Relaxed surfaces of Sc39N34 (P-3m1)

Miller indices refer to the conventional cell with roughly a = 3.2 Å, c = 101.4 Å. A slab's termination, or an adsorbate's site, needn't be the most stable one. Unless it was free, the lattice is the bulk crystal's, which may come from another functional.

A (0001) slab (34 N and 39 Sc atoms), relaxed in r2SCAN with the first 66 atoms held:
73
Lattice="3.1898 0 0 -1.5949 2.7625 0 0 0 113.9435" pbc="T T F"
Sc 1.595 0.921 12.798
N 0 1.842 14.022
Sc 0 0 15.247
Sc 0 1.842 18.174
N 0 0 19.318
Sc 1.595 0.921 20.666
N 0 1.842 22.01
Sc 0 0 23.153
Sc 0 1.842 26.127
N 0 0 27.236
Sc 1.595 0.921 28.682
N 0 1.842 29.879
Sc 0 0 31.245
N 1.595 0.921 32.49
Sc 0 1.842 33.822
N 0 0 35.091
Sc 1.595 0.921 36.409
N 0 1.842 37.687
Sc 0 0 38.999
N 1.595 0.921 40.282
Sc 0 1.842 41.591
N 0 0 42.877
Sc 1.595 0.921 44.183
N 0 1.842 45.471
Sc 0 0 46.776
N 1.595 0.921 48.065
Sc 0 1.842 49.369
N 0 0 50.66
Sc 1.595 0.921 51.962
N 0 1.842 53.254
Sc 0 0 54.554
N 1.595 0.921 55.848
Sc 0 1.842 57.147
N 0 0 58.442
Sc 1.595 0.921 59.741
N 0 1.842 61.037
Sc 0 0 62.334
N 1.595 0.921 63.631
Sc 0 1.842 64.927
N 0 0 66.225
Sc 1.595 0.921 67.52
N 0 1.842 68.819
Sc 0 0 70.113
N 1.595 0.921 71.413
Sc 0 1.842 72.706
N 0 0 74.008
Sc 1.595 0.921 75.298
N 0 1.842 76.602
Sc 0 0 77.891
N 1.595 0.921 79.196
Sc 0 1.842 80.484
N 0 0 81.791
Sc 1.595 0.921 83.077
N 0 1.842 84.385
Sc 0 0 85.669
N 1.595 0.921 86.98
Sc 0 1.842 88.259
N 0 0 89.577
Sc 1.595 0.921 90.845
N 0 1.842 92.177
Sc 0 0 93.423
N 1.595 0.921 94.788
Sc 0 1.842 95.986
N 0 0 97.431
Sc 1.595 0.921 98.54
Sc 0 0 101.514
Sc 0 0 7.413
N 1.595 0.921 8.692
Sc 0 1.842 9.876
N 1.595 0.921 102.635
Sc 0 1.842 104.012
N 0 0 105.322
Sc 1.595 0.921 106.506

A (0001) slab (34 N and 39 Sc atoms), relaxed in r2SCAN:
73
Lattice="3.1898 0 0 -1.5949 2.7625 0 0 0 113.9722" pbc="T T F"
Sc 1.595 0.921 7.407
N 0 1.842 8.685
Sc 0 0 9.866
Sc 0 1.842 12.813
N 0 0 13.96
Sc 1.595 0.921 15.308
N 0 1.842 16.652
Sc 0 0 17.796
Sc 0 1.842 20.767
N 0 0 21.877
Sc 1.595 0.921 23.322
N 0 1.842 24.52
Sc 0 0 25.887
N 1.595 0.921 27.131
Sc 0 1.842 28.466
N 0 0 29.732
Sc 1.595 0.921 31.053
N 0 1.842 32.33
Sc 0 0 33.645
N 1.595 0.921 34.926
Sc 0 1.842 36.237
N 0 0 37.522
Sc 1.595 0.921 38.83
N 0 1.842 40.118
Sc 0 0 41.424
N 1.595 0.921 42.713
Sc 0 1.842 44.017
N 0 0 45.308
Sc 1.595 0.921 46.611
N 0 1.842 47.903
Sc 0 0 49.205
N 1.595 0.921 50.498
Sc 0 1.842 51.799
N 0 0 53.093
Sc 1.595 0.921 54.392
N 0 1.842 55.689
Sc 0 0 56.986
N 1.595 0.921 58.284
Sc 0 1.842 59.58
N 0 0 60.879
Sc 1.595 0.921 62.174
N 0 1.842 63.474
Sc 0 0 64.768
N 1.595 0.921 66.069
Sc 0 1.842 67.361
N 0 0 68.664
Sc 1.595 0.921 69.955
N 0 1.842 71.259
Sc 0 0 72.548
N 1.595 0.921 73.855
Sc 0 1.842 75.142
N 0 0 76.45
Sc 1.595 0.921 77.735
N 0 1.842 79.046
Sc 0 0 80.328
N 1.595 0.921 81.642
Sc 0 1.842 82.919
N 0 0 84.24
Sc 1.595 0.921 85.506
N 0 1.842 86.841
Sc 0 0 88.086
N 1.595 0.921 89.452
Sc 0 1.842 90.65
N 0 0 92.095
Sc 1.595 0.921 93.206
Sc 0 0 96.176
N 1.595 0.921 97.32
Sc 0 1.842 98.664
N 0 0 100.012
Sc 1.595 0.921 101.159
Sc 0 0 104.106
N 1.595 0.921 105.288
Sc 0 1.842 106.565
